Relaxed structures: Ge/Si0.59375Ge0.40625 on Si0.5Ge0.5(001)

Each layer is strained to the substrate's lattice, and an alloy is one quasirandom cell.

A superlattice of the two layers (Ge66Si30), relaxed in r2SCAN:
96
Lattice="7.8362 0 0 0 7.8362 0 0 0 33.6648" pbc="T T T"
Ge 3.916 0.021 0.713
Ge 0.001 3.92 0.683
Ge 3.916 3.899 0.71
Ge 0.002 7.835 0.674
Ge 5.886 0.005 2.131
Ge 1.953 3.921 2.137
Ge 5.883 3.914 2.133
Ge 1.95 7.835 2.136
Ge 1.952 1.959 3.569
Ge 5.884 1.959 3.572
Ge 1.956 5.878 3.572
Ge 5.88 5.878 3.562
Ge 0 1.959 5.013
Ge 3.917 1.959 5
Ge 3.92 5.878 5.001
Ge 7.834 5.877 5.006
Ge 3.918 0 6.438
Ge -0.001 3.92 6.444
Ge 3.919 3.918 6.438
Ge -0.001 7.835 6.443
Ge 1.96 -0.001 7.876
Ge 5.876 0 7.877
Ge 1.959 3.919 7.877
Ge 5.877 3.918 7.878
Ge 1.959 1.958 9.312
Ge 5.878 1.958 9.313
Ge 1.959 5.878 9.313
Ge 5.877 5.878 9.314
Ge 3.918 1.959 10.746
Ge 3.918 5.877 10.747
Ge 0 1.957 10.75
Ge 0 5.879 10.752
Ge 0 0.001 12.193
Ge 3.919 0 12.181
Ge 0 3.917 12.184
Ge 3.918 3.918 12.181
Ge 1.966 0.002 13.624
Ge 1.961 3.916 13.617
Ge 5.876 3.919 13.618
Ge 5.87 7.835 13.625
Ge 1.968 1.961 15.06
Ge 5.869 1.962 15.056
Ge 1.965 5.874 15.051
Ge 5.873 5.874 15.059
Ge 3.921 1.982 16.512
Ge 7.834 1.958 16.476
Ge 0.004 5.878 16.479
Ge 3.915 5.853 16.501
Ge 0 0.001 17.918
Ge 0.002 3.916 17.912
Si 3.916 3.922 17.911
Ge 3.919 7.831 17.929
Si 1.955 0.003 19.303
Si 1.986 3.914 19.271
Si 5.851 3.939 19.26
Si 5.882 7.815 19.302
Si 1.964 1.967 20.627
Ge 5.871 1.974 20.649
Si 1.944 5.868 20.604
Si 5.892 5.863 20.626
Si 0.036 1.992 21.988
Si 3.881 1.964 22.007
Si 0.013 5.841 21.956
Ge 3.906 5.872 21.995
Si 3.902 0.027 23.342
Si 0.04 3.926 23.341
Ge 0.016 7.826 23.318
Si 3.88 3.891 23.363
Ge 5.85 0.004 24.712
Si 1.957 3.917 24.737
Ge 5.881 3.913 24.682
Ge 1.986 0 24.767
Si 1.939 1.992 26.115
Ge 5.9 1.968 26.137
Si 1.992 5.842 26.109
Ge 5.841 5.866 26.13
Si 0.033 1.966 27.488
Ge 3.886 1.995 27.52
Si 3.881 5.841 27.513
Ge 0.035 5.872 27.481
Ge 0.019 0.028 28.888
Ge 0.013 3.892 28.899
Si 3.904 3.947 28.914
Ge 3.899 7.805 28.896
Si 5.858 3.94 30.241
Si 5.881 7.817 30.247
Si 1.955 0.004 30.299
Si 1.978 3.917 30.283
Si 1.968 1.963 31.631
Ge 5.866 1.961 31.613
Si 1.931 5.875 31.609
Si 5.905 5.877 31.589
Si 0.02 1.964 32.968
Si 3.896 1.958 32.989
Ge 3.922 5.88 32.953
Si 7.833 5.873 32.956
